Relaxed structures: amorphous SiO2/HfO2 with an oxide layer of 75% Bi and 25% Th

Each slab has the added oxide between SiO2 below and HfO2 above. Learned potentials melted, quenched and relaxed it. DFT then relaxed only its middle, for up to 12 steps.

A slab (Bi6Hf24O109Si24Th2), relaxed in r2SCAN:
165
Lattice="10.5 0 0 0 10.5 0 0 0 30" pbc="T T F"
O 6.931 1.698 5.278
O 6.355 4.455 5.508
O 7.755 9.486 5.503
O 8.863 3.273 5.627
O 6.727 7.056 5.777
Si 7.271 3.165 5.922
O 9.401 7.14 5.865
Si 6.895 0.259 6.08
O 0.881 2.665 6.115
O 5.298 10.439 6.082
O 4.234 6.1 6.192
Si 8.002 7.991 6.164
Si 5.842 5.8 6.323
O 1.516 6.285 6.331
O 3.029 1.208 6.7
O 3.01 3.944 6.723
Si 10.006 3.238 6.764
Si 2.876 5.554 6.916
Si 10.464 6.344 6.872
Si 2.219 2.569 7.034
O 10.113 4.796 7.21
Si 4.367 0.51 7.286
O 7.133 3.147 7.535
O 7.339 0.576 7.639
O 8.03 8.326 7.749
O 6.109 5.636 7.91
O 9.803 2.257 8.083
O 5.075 1.674 8.188
O 4.183 9.731 8.248
O 10.271 7.116 8.295
Si 6.678 1.872 8.405
O 2.779 5.827 8.516
O 1.797 2.549 8.614
Si 8.895 7.682 8.954
O 5.783 8.068 9.135
Si 0.382 2.218 9.271
Si 6.208 6.528 9.257
O 7.815 6.544 9.59
Si 4.805 9.222 9.642
O 7.293 2.121 9.868
Si 3.422 5.439 9.954
O 0.489 0.831 10.091
O 0.01 3.448 10.229
O 4.95 6.021 10.208
O 3.664 3.876 10.258
O 9.195 8.595 10.259
O 5.725 10.353 10.356
O 3.7 8.789 10.76
O 2.37 5.964 11.096
Si 7.248 2.62 11.412
O 4.376 1.796 11.528
O 6.093 3.745 11.511
Si 4.477 3.404 11.6
Si 0.781 0.611 11.684
Si 5.453 0.619 11.762
Si 10.201 3.36 11.801
Si 9.676 8.511 11.819
O 0.346 7.372 11.875
O 2.259 0.093 12.034
O 8.614 3.181 12.015
Si 1.159 6.029 12.232
O 10.275 9.973 12.206
O 6.824 1.298 12.281
Si 3.349 9.408 12.266
O 0.487 2.057 12.374
O 0.128 4.792 12.363
O 4.766 10.091 12.789
O 3.92 4.08 12.931
O 8.673 8.216 13.054
Bi 3.959 6.271 13.222
O 2.963 8.339 13.354
O 1.916 6.004 13.654
Bi 9.768 8.085 14.935
O 0.484 2.343 15.218
O 4.146 5.885 15.303
O 8.284 1.947 15.353
O 8.094 7.199 15.674
Si 9.549 2.827 15.824
Bi 5.364 4.001 16.061
O 9.3 4.399 16.055
Bi 5.477 7.653 16.061
O 9.687 9.997 16.188
Bi 0.903 0.763 16.597
Bi 2.305 5.965 16.725
O 6.376 5.746 16.87
O 3.439 4.052 17.05
Th 7.743 0.594 17.088
Hf 8.495 5.872 17.177
O 3.55 7.685 17.189
O 6.574 9.016 17.342
O 9.818 2.101 17.357
O 6.501 2.562 17.367
O 10.129 7.066 17.409
O 8.43 4.206 18.901
O 1.877 6.525 18.925
O 1.214 1.395 18.97
O 1.143 4.061 19.003
O 8.142 6.819 19.023
O 1.357 9.166 18.98
O 8.502 9.421 18.997
Th 3.16 2.913 19.118
O 5.007 1.539 19.193
O 8.245 1.525 19.181
O 5.063 4.178 19.155
O 5.003 6.9 19.231
Hf 10.113 8.146 19.199
O 4.819 9.378 19.19
Hf 10.06 2.901 19.432
Hf 3.213 8.104 19.388
Hf 6.562 8.277 19.391
Hf 6.612 2.919 19.475
Hf 1.367 0.15 20.643
Hf 1.389 5.46 20.608
Hf 4.834 0.245 20.704
Hf 8.427 0.202 20.732
Hf 4.94 5.538 20.68
Hf 8.364 5.531 20.662
O 3.118 4.417 20.804
O 10.2 6.909 20.835
O 6.739 4.389 20.947
O 10.066 4.36 20.916
O 3.056 9.586 20.879
O 6.677 9.648 20.865
O 10.148 9.588 20.88
O 3.084 1.597 21.076
O 10.118 1.66 21.07
O 3.141 6.928 21.112
O 6.705 6.949 21.133
O 6.644 1.677 21.159
O 1.394 0.529 22.781
O 4.897 0.53 22.78
O 8.392 0.523 22.778
O 1.389 5.778 22.778
O 4.895 5.78 22.776
O 8.398 5.773 22.776
O 8.394 3.049 22.972
O 1.395 3.054 22.969
O 4.894 3.056 22.967
O 1.395 8.304 22.97
O 4.894 8.306 22.967
O 8.396 8.3 22.969
Hf 3.144 1.939 23.262
Hf 6.643 1.936 23.262
Hf 10.145 1.935 23.261
Hf 3.143 7.19 23.259
Hf 6.643 7.187 23.257
Hf 10.144 7.184 23.262
Hf 1.394 4.522 24.36
Hf 4.894 4.523 24.358
Hf 8.394 4.521 24.361
Hf 1.395 9.771 24.362
Hf 4.895 9.772 24.361
Hf 8.394 9.77 24.361
O 3.144 0.563 24.732
O 6.645 0.563 24.736
O 10.142 0.561 24.733
O 3.142 5.814 24.728
O 6.644 5.814 24.729
O 10.142 5.811 24.737
O 3.145 3.373 24.787
O 6.641 3.373 24.787
O 10.146 3.37 24.787
O 3.145 8.622 24.788
O 6.643 8.621 24.784
O 10.145 8.62 24.789

A slab (Bi6Hf24O109Si24Th2), relaxed in r2SCAN:
165
Lattice="10.5 0 0 0 10.5 0 0 0 30" pbc="T T F"
O 0.493 5.216 5.266
O 2.573 7.153 5.453
O 10.473 7.84 5.708
O 10.097 2.412 5.869
Si 1.056 6.641 5.891
O 5.292 7.533 5.973
O 3.752 9.564 6.005
O 7.954 8.522 6.119
Si 0.107 3.94 6.258
O 7.368 5.939 6.333
Si 3.743 7.962 6.306
O 5.491 1.182 6.472
Si 6.806 7.455 6.589
O 10.063 10.273 6.596
O 2.925 1.389 6.744
Si 9.496 8.738 6.661
Si 4.159 0.345 6.897
O 8.011 1.134 7.005
Si 9.605 1.288 6.977
O 1.523 3.655 6.962
O 6.892 3.44 7.126
O 9.396 4.462 7.195
Si 6.64 1.864 7.403
Si 7.82 4.749 7.358
O 1.114 6.364 7.483
Si 2.595 2.684 7.635
O 3.295 7.754 7.87
O 3.906 3.559 7.954
O 6.683 7.696 8.2
O 9.544 8.254 8.222
O 5.128 5.672 8.422
O 4.412 10.347 8.434
O 10.08 1.79 8.471
Si 2.109 6.927 8.615
O 7.615 5.301 8.877
O 6.284 1.548 8.968
O 2.072 2.208 9.071
Si 4.027 4.717 9.075
Si 6.416 6.373 9.085
O 2.703 5.61 9.359
O 0.7 10.187 9.389
Si 0.746 1.309 9.499
Si 10.444 8.736 9.532
Si 5.306 0.459 9.679
O 1.216 7.723 9.687
O 4.495 4.07 10.455
O 6.102 9.868 10.511
O 6.224 6.602 10.648
O 4.48 1.389 10.742
O 9.489 8.649 10.822
Bi 10.017 4.437 10.883
O 0.357 1.776 10.97
O 8.175 3.627 11.375
Si 4.454 2.832 11.501
O 9.233 6.173 11.796
Si 9.128 7.773 12.174
Bi 7.424 1.564 12.271
O 3.099 2.87 12.332
Bi 5.585 8.617 12.266
O 5.727 3.143 12.459
Th 6.914 5.279 12.501
Si 0.17 2.017 12.608
O 7.558 7.789 12.64
O 0.188 3.648 12.694
O 9.348 1.261 13.055
O 5.078 6.34 13.33
O 10.094 8.242 13.354
O 1.356 1.383 13.49
O 6.446 10.169 13.463
Si 2.72 2.24 13.794
O 8.084 4.794 14.323
O 3.774 1.224 14.412
O 7.2 1.783 14.492
O 4.172 8.526 14.478
Si 4.203 6.901 14.6
O 2.706 6.301 14.654
O 2.44 3.47 14.755
Si 6.914 0.17 14.952
Bi 9.806 8.32 15.435
O 8.252 9.986 15.475
Si 9.03 4.805 15.641
Hf 1.582 4.976 15.571
O 10.207 5.972 15.553
O 10.118 3.578 15.844
O 1.152 9.191 15.791
O 5.13 6.491 15.903
Th 3.167 10.121 15.939
O 5.714 0.418 16.062
Bi 6.038 2.605 16.2
Bi 9.915 1.482 16.445
O 1.675 1.413 16.731
O 7.98 4.921 16.882
O 7.749 1.999 17.182
O 2.573 5.014 17.203
Si 5.139 7.323 17.298
O 3.652 7.974 17.435
O 6.377 8.341 17.504
O 3.2 10.382 18.28
O 5.504 6.247 18.524
O 9.9 1.548 18.647
O 6.064 3.308 18.612
Hf 1.852 1.365 18.711
O 0.956 3.365 18.779
Hf 7.299 5.022 18.753
O 1.204 6.763 18.866
O 0.782 9.969 18.86
Hf 2.3 8.594 18.981
Hf 2.133 4.871 19.094
O 8.055 10.293 19.103
O 8.546 6.591 19.159
Hf 7.49 8.429 19.23
Hf 7.651 1.777 19.274
O 3.348 2.641 19.345
O 8.533 3.725 19.575
Hf 4.931 3.25 20.338
O 3.602 8.091 20.282
Hf 10.237 3.038 20.377
O 3.653 5.037 20.392
Hf 10.3 6.922 20.381
Hf 9.955 10.347 20.357
Hf 4.862 6.678 20.503
O 9.07 8.536 20.578
O 6.191 1.702 20.699
O 6.272 4.977 20.736
O 6.318 8.154 20.725
O 1.037 1.41 20.766
O 0.678 4.981 20.766
O 1.056 8.439 20.841
O 8.901 1.521 20.901
O 5.074 3.216 22.486
O 10.325 3.21 22.476
O 5.073 6.712 22.486
O 10.322 6.71 22.477
O 5.073 10.212 22.484
O 10.324 10.209 22.48
O 2.355 3.207 22.68
O 7.604 3.208 22.671
O 2.354 6.71 22.681
O 7.6 6.706 22.678
O 2.353 10.209 22.683
O 7.603 10.208 22.67
Hf 1.241 1.458 22.965
Hf 6.488 1.458 22.961
Hf 1.241 4.958 22.962
Hf 6.486 4.956 22.969
Hf 1.24 8.458 22.965
Hf 6.488 8.458 22.964
Hf 3.826 3.208 24.072
Hf 9.076 3.206 24.061
Hf 3.826 6.709 24.073
Hf 9.077 6.705 24.063
Hf 3.828 10.208 24.071
Hf 9.074 10.206 24.062
O 5.123 1.462 24.438
O 10.372 1.461 24.436
O 5.123 4.959 24.448
O 10.372 4.956 24.433
O 5.125 8.461 24.442
O 10.373 8.455 24.436
O 2.681 1.459 24.497
O 7.93 1.456 24.485
O 2.68 4.959 24.492
O 7.931 4.954 24.491
O 2.682 8.459 24.496
O 7.932 8.459 24.485

A slab (Bi6Hf24O109Si24Th2), relaxed in r2SCAN:
165
Lattice="10.5 0 0 0 10.5 0 0 0 30" pbc="T T F"
O 1.396 0.926 5.374
O 4.021 1.155 5.416
O 2.792 8.955 5.421
O 6.609 2.054 5.57
O 0.823 3.657 5.68
Si 2.76 0.124 5.835
O 9.337 1.757 5.822
O 4.731 3.863 5.944
O 4.261 6.503 5.871
Si 0.438 2.083 6.064
Si 5.057 2.26 6.102
O 1.676 6.366 6.269
Si 2.963 7.455 6.252
O 9.622 5.495 6.481
Si 7.914 2.068 6.575
Si 0.707 5.04 6.618
Si 5.08 5.308 6.67
O 6.716 5.609 6.682
O 8.079 3.522 7.279
Si 8.201 5.135 7.251
O 2.84 0.066 7.454
O 0.707 1.94 7.646
O 5.08 1.998 7.715
O 3.342 8.028 7.729
O 7.493 1.018 7.765
O 5.368 9.921 8.028
O 1.086 4.467 8.13
O 4.499 5.243 8.199
Si 3.788 9.513 8.222
Si 6.01 0.874 8.444
O 8.447 5.785 8.708
Si 0.792 3.009 8.849
O 2.149 2.721 9.774
Si 4.9 5.356 9.783
O 3.437 9.169 9.802
O 7.429 8.194 9.897
O 5.941 1.288 10.021
Si 7.852 6.627 9.955
O 10.34 2.925 10.179
O 6.401 5.859 10.232
O 4.824 3.846 10.423
O 3.856 6.479 10.355
O 1.311 7.384 10.393
Si 2.889 7.791 10.581
O 9.186 6.453 10.877
Si 5.589 2.548 11.078
Si 1.241 2.739 11.137
Si 0.038 7.16 11.426
Bi 6.405 9.141 11.523
O 6.938 3.135 11.754
O 10.096 8.628 11.937
O 1.321 1.368 11.958
O 3.111 8.197 12.114
O 4.692 1.853 12.236
O 1.544 3.949 12.162
O 8.048 10.313 12.258
O 0.511 6.27 12.694
O 9.534 4.056 12.775
O 7.576 7.895 12.765
Si 8.825 8.986 12.875
Si 0.462 4.708 13.146
Bi 8.267 2.529 13.286
Si 1.553 1.058 13.549
Bi 5.821 5.252 13.465
Si 2.858 8.811 13.584
O 1.729 9.958 13.61
Si 4.466 2.172 13.861
O 4.486 3.791 14.069
O 4.303 9.27 14.141
O 2.924 1.712 14.169
O 0.285 1.651 14.35
O 9.39 9.104 14.381
O 7.351 4.13 14.457
O 2.436 7.614 14.585
O 5.631 1.445 14.718
O 0.809 4.635 14.735
O 5.874 6.392 15.265
O 7.056 9.129 15.516
Si 8.603 8.627 15.741
O 8.774 7.029 15.927
Bi 0.669 3.001 16.134
Th 4.568 8.198 16.1
Bi 1.301 7.088 16.312
Bi 6.849 0.6 16.384
Th 7.538 5.262 16.478
O 3.342 6.144 16.453
O 9.283 3.883 16.971
O 2.403 8.743 17.043
O 9.208 9.419 16.996
O 5.358 4.299 17.145
O 2.554 3.814 17.196
Si 3.818 4.832 17.245
O 5.385 9.984 17.252
O 4.436 7.74 18.598
O 0.429 7.823 18.736
O 7.523 5.217 18.82
O 7.444 7.939 18.816
O 0.499 2.608 18.853
O 7.436 2.704 18.853
O 0.511 5.112 18.949
O 3.819 5.187 18.88
O 0.502 10.368 18.921
O 7.48 10.487 18.876
O 4 2.685 19.069
Hf 9.235 9.12 19.062
Hf 2.142 9.166 19.079
Hf 9.285 3.817 19.184
O 3.88 10.262 19.173
Hf 5.744 3.752 19.311
Hf 5.777 9.19 19.256
Hf 2.16 3.767 19.365
Hf 7.508 1.278 20.45
Hf 0.49 6.52 20.384
Hf 4.07 6.603 20.393
Hf 7.514 6.584 20.409
O 2.322 7.648 20.428
Hf 0.462 1.193 20.453
Hf 3.948 1.233 20.508
O 9.236 2.402 20.645
O 9.247 7.66 20.591
O 2.175 2.353 20.778
O 5.774 2.374 20.769
O 5.715 5.14 20.799
O 9.205 5.127 20.828
O 5.762 7.697 20.764
O 9.211 10.357 20.834
O 2.246 5.14 20.902
O 2.125 10.351 20.925
O 5.78 10.393 20.907
O 0.472 1.024 22.556
O 3.982 1.024 22.559
O 7.472 1.025 22.559
O 0.477 6.275 22.556
O 3.98 6.273 22.558
O 7.474 6.275 22.558
O 0.477 3.744 22.746
O 3.979 3.743 22.748
O 7.481 3.745 22.75
O 0.472 8.995 22.76
O 3.976 8.995 22.757
O 7.471 8.994 22.758
Hf 2.228 4.858 23.034
Hf 5.729 4.861 23.034
Hf 9.228 4.859 23.036
Hf 2.224 10.106 23.041
Hf 5.724 10.111 23.046
Hf 9.221 10.107 23.043
Hf 0.475 2.272 24.14
Hf 3.976 2.272 24.141
Hf 7.476 2.273 24.143
Hf 0.473 7.518 24.146
Hf 3.975 7.519 24.146
Hf 7.471 7.519 24.147
O 2.224 0.972 24.513
O 5.725 0.976 24.522
O 9.222 0.973 24.515
O 2.224 6.219 24.512
O 5.725 6.221 24.516
O 9.225 6.221 24.514
O 2.225 3.414 24.559
O 5.727 3.419 24.561
O 9.229 3.417 24.565
O 2.224 8.662 24.569
O 5.721 8.666 24.575
O 9.22 8.663 24.57

A slab (Bi6Hf24O109Si24Th2), relaxed in r2SCAN:
165
Lattice="10.5 0 0 0 10.5 0 0 0 30" pbc="T T F"
O 1.267 0.123 5.41
O 0.49 7.967 5.514
O 6.557 0.323 5.604
O 2.345 2.781 5.582
O 3.813 0.568 5.722
O 9.202 10.196 5.651
O 9.549 5.747 5.903
Si 2.338 1.19 6.039
O 5.148 8.707 6.011
Si 0.176 9.542 5.982
O 1.743 5.409 6.067
O 7.135 4.186 6.228
O 4.388 4.452 6.295
Si 0.481 6.482 6.3
O 7.004 6.656 6.323
Si 5.132 10.328 6.267
Si 2.765 4.144 6.437
Si 7.849 10.387 6.535
Si 8.097 5.47 6.604
Si 6.256 7.944 6.942
Si 5.749 4.013 7.118
O 7.51 8.94 7.206
O 1.971 1.234 7.623
O 0.181 9.492 7.596
O 5.652 2.505 7.672
O 7.8 0.941 7.797
O 5.297 0.058 7.893
O 0.517 6.892 7.874
O 2.685 3.723 8.007
O 8.501 5.274 8.179
O 5.387 7.601 8.273
Si 6.307 1.23 8.444
O 5.978 4.854 8.509
Si 0.326 8.301 8.664
Si 2.272 2.344 8.753
Si 7.35 5.168 9.314
O 1.671 8.602 9.586
O 9.619 8.269 9.74
Si 5.774 7.474 9.834
O 3.281 1.702 9.889
O 1.056 2.491 9.852
O 6.211 1.463 10.02
O 7.136 6.604 10.001
O 6.307 8.931 10.347
O 7.578 4.104 10.496
O 4.621 6.816 10.75
Si 1.996 1.673 10.947
Si 1.779 9.166 11.108
O 1.369 0.217 11.198
Si 9.694 7.79 11.291
O 9.68 6.192 11.36
Si 6.167 1.288 11.624
O 3.254 4.767 11.756
O 3.216 9.024 11.844
Si 7.029 9.178 11.774
O 7.38 0.244 11.947
O 0.62 8.332 11.95
Si 7.088 4.153 12.053
Si 4.385 5.902 12.111
O 8.399 8.379 12.074
O 4.822 0.587 12.25
O 2.327 2.372 12.339
O 0.63 4.256 12.315
O 6.496 2.673 12.379
O 5.887 5.206 12.363
Si 2.189 3.965 12.72
Si 9.913 5.246 12.674
O 5.848 8.791 12.841
O 8.441 4.496 12.917
Si 4.393 9.6 12.858
O 3.854 6.722 13.377
O 10.313 6.142 13.938
O 2.508 4.144 14.265
O 3.809 9.536 14.346
Th 1.917 7.644 14.594
Bi 7.406 6.833 14.805
O 0.773 9.32 15.157
Bi 7.536 10.446 15.238
Bi 3.067 2.151 15.363
O 1.03 1.923 15.571
O 6.34 5.395 15.744
O 6.576 8.533 15.862
O 5.771 0.599 15.992
Bi 10.332 5.038 16.212
Bi 4.25 5.49 16.152
O 1.359 6.347 16.252
O 8.889 6.663 16.303
O 3.542 7.713 16.44
Hf 4.622 9.477 16.423
Bi 0.612 0.217 16.747
O 8.742 0.365 16.821
O 3.134 0.285 16.87
O 3.312 3.586 16.89
O 4.531 5.652 18.33
O 9.892 5.174 18.41
O 4.562 9.151 18.463
Th 8.492 7.317 18.572
O 9.806 9.187 18.614
O 9.726 2.092 18.698
O 7.187 9.216 18.7
O 1.933 2.003 18.78
O 4.442 1.989 18.787
O 7.223 2.082 18.807
O 7.255 5.343 18.756
O 2.084 5.538 18.813
O 2.008 9.029 18.779
Hf 3.186 7.31 18.933
Hf 8.494 0.358 19.007
Hf 3.228 3.692 18.963
Hf 3.244 0.341 19.067
Hf 8.489 3.704 19.191
Hf 0.648 5.49 20.24
Hf 5.854 5.574 20.195
O 10.01 7.195 20.249
Hf 0.584 9.029 20.243
Hf 5.874 9.066 20.232
Hf 0.565 2.031 20.28
Hf 5.822 2.031 20.263
O 4.66 7.312 20.293
O 4.704 3.899 20.357
O 4.682 0.218 20.52
O 9.924 0.294 20.502
O 9.915 3.818 20.602
O 7.168 7.303 20.632
O 1.947 0.279 20.701
O 7.209 0.305 20.704
O 1.963 3.749 20.68
O 1.994 7.288 20.68
O 7.193 3.772 20.762
O 0.815 2.035 22.369
O 6.061 2.04 22.374
O 0.806 5.539 22.373
O 6.058 5.534 22.359
O 0.808 9.029 22.375
O 6.061 9.03 22.368
O 3.339 2.033 22.568
O 8.587 2.037 22.563
O 3.332 5.534 22.561
O 8.585 5.537 22.572
O 3.336 9.033 22.562
O 8.586 9.038 22.576
Hf 2.223 0.283 22.854
Hf 7.474 0.287 22.858
Hf 2.222 3.784 22.852
Hf 7.471 3.787 22.853
Hf 2.218 7.284 22.857
Hf 7.473 7.286 22.853
Hf 4.808 5.534 23.944
Hf 4.807 2.034 23.957
Hf 10.058 2.037 23.952
Hf 10.056 5.536 23.96
Hf 4.807 9.031 23.95
Hf 10.059 9.035 23.962
O 0.852 0.286 24.325
O 6.1 0.283 24.326
O 0.851 3.787 24.325
O 6.101 3.791 24.325
O 0.85 7.286 24.334
O 6.1 7.28 24.321
O 3.66 0.282 24.381
O 8.912 0.292 24.386
O 3.66 3.785 24.378
O 8.909 3.784 24.382
O 3.66 7.284 24.377
O 8.908 7.287 24.387

A slab (Bi6Hf24O109Si24Th2), relaxed in r2SCAN:
165
Lattice="10.5 0 0 0 10.5 0 0 0 30" pbc="T T F"
O 7.506 3.908 5.276
O 5.923 6.235 5.466
O 10.264 2.8 5.554
Si 6.281 4.722 6.037
Si 8.931 3.667 6.062
O 4.933 3.802 6.109
O 3.517 6.931 6.095
O 5.306 8.948 6.108
O 1.143 0.468 6.184
O 2.437 2.69 6.19
Si 5.055 7.336 6.332
O 4.754 1.205 6.402
O 9.44 5.187 6.372
Si 0.943 2.064 6.469
O 1.452 8.335 6.59
Si 3.985 2.627 6.739
O 1.377 5.684 6.915
Si 2.263 7.018 7.098
Si 4.836 10.209 7.066
Si 1.723 9.815 7.169
O 8.547 2.899 7.445
O 6.855 5.044 7.527
O 3.308 9.922 7.494
Si 10.419 5.594 7.594
O 5.298 7.05 7.919
O 0.447 2.175 8.039
O 3.798 2.827 8.343
O 10.167 6.987 8.37
O 5.816 10.239 8.372
Si 6.586 6.3 8.511
Si 9.658 3 8.624
O 7.691 7.498 8.576
O 1.031 9.946 8.59
O 2.628 7.058 8.679
O 10.247 4.505 8.776
Si 9.064 7.46 9.455
Si 3.653 3.106 9.893
O 4.643 8.377 9.921
Si 5.554 9.713 9.935
O 9.238 2.306 9.98
O 6.29 5.743 9.985
Si 3.163 7.755 10.059
O 9.786 8.743 10.089
Si 0.709 9.556 10.108
O 3.082 4.548 10.264
O 2.066 8.824 10.532
O 2.716 1.965 10.674
O 8.709 6.438 10.697
O 4.984 2.71 10.766
O 6.941 9.579 10.771
O 4.652 0.153 10.872
O 7.783 3.988 11.206
Si 7.392 5.527 11.154
O 0.479 0.057 11.387
O 3.13 6.801 11.353
Si 4.156 1.495 11.53
Si 8.638 2.644 11.467
Si 3.129 5.263 11.749
O 7.712 1.387 11.846
Si 7.474 10.314 12.157
O 9.842 2.953 12.475
O 4.442 4.871 12.549
O 1.825 4.813 12.611
O 6.842 6.019 12.573
O 8.841 9.582 12.6
Si 10.421 9.824 12.83
Th 1.446 2.305 12.912
Bi 10.475 6.351 12.918
O 3.637 1.512 13.012
O 0.577 8.38 13.108
O 6.481 10.161 13.415
Si 5.729 5.199 13.52
O 0.322 0.486 13.864
O 6.393 3.792 13.953
O 5.276 6.226 14.668
O 9.846 6.017 14.785
O 1.73 2.444 15.049
Si 6.847 10.463 15.01
O 8.109 0.986 15.148
O 5.606 0.839 15.612
O 7.228 9.079 15.756
Bi 6.671 2.855 15.855
Bi 10.309 1.595 16.016
Bi 6.556 7.141 16.188
Bi 3.331 1.473 16.391
Bi 3.118 6.266 16.627
O 1.203 7.197 16.619
O 1.169 0.216 16.698
O 4.622 3.326 16.709
O 4.716 7.96 16.727
Hf 10.114 5.717 16.769
O 1.071 4.428 16.886
O 8.514 4.412 16.876
O 9.563 7.5 18.212
Th 1.153 8.962 18.202
O 2.866 2.374 18.391
O 10.038 2.461 18.407
O 3.281 10.239 18.4
O 6.583 2.466 18.488
O 3.076 7.579 18.475
O 6.585 7.644 18.506
O 9.695 10.222 18.536
O 3.091 4.995 18.567
O 6.387 4.967 18.573
O 6.485 10.157 18.635
Hf 4.793 3.634 18.788
Hf 8.242 3.735 18.826
O 10.037 5 18.817
Hf 4.791 8.846 18.798
Hf 1.25 3.704 18.855
Hf 8.151 8.944 18.992
Hf 2.969 0.976 20.065
Hf 6.503 1.083 20.087
Hf 10.007 1.083 20.07
Hf 2.962 6.335 20.145
Hf 6.449 6.282 20.118
O 1.145 7.444 20.101
O 4.71 2.176 20.198
Hf 9.921 6.441 20.18
O 1.24 2.211 20.308
O 8.291 2.204 20.288
O 4.753 7.471 20.312
O 1.261 10.198 20.396
O 4.722 4.926 20.547
O 8.164 4.954 20.519
O 8.213 7.532 20.461
O 4.71 10.155 20.55
O 1.362 4.917 20.552
O 8.208 10.193 20.603
O 2.984 0.823 22.226
O 6.485 0.827 22.226
O 9.985 0.822 22.227
O 2.983 6.071 22.21
O 6.481 6.075 22.209
O 9.987 6.071 22.213
O 2.984 3.541 22.411
O 6.486 3.546 22.413
O 9.988 3.541 22.409
O 2.983 8.796 22.417
O 6.486 8.8 22.421
O 9.984 8.796 22.417
Hf 1.236 4.658 22.692
Hf 4.734 4.657 22.691
Hf 8.238 4.658 22.689
Hf 1.234 9.91 22.709
Hf 4.734 9.91 22.708
Hf 8.236 9.911 22.71
Hf 2.985 2.073 23.808
Hf 6.486 2.075 23.808
Hf 9.987 2.075 23.807
Hf 2.983 7.317 23.799
Hf 6.484 7.318 23.799
Hf 9.984 7.319 23.8
O 1.238 0.776 24.185
O 4.736 0.776 24.184
O 8.236 0.778 24.185
O 1.235 3.22 24.227
O 4.734 3.219 24.224
O 8.238 3.22 24.223
O 1.238 6.022 24.169
O 4.733 6.02 24.167
O 8.233 6.023 24.163
O 1.232 8.463 24.23
O 4.732 8.462 24.228
O 8.235 8.464 24.232
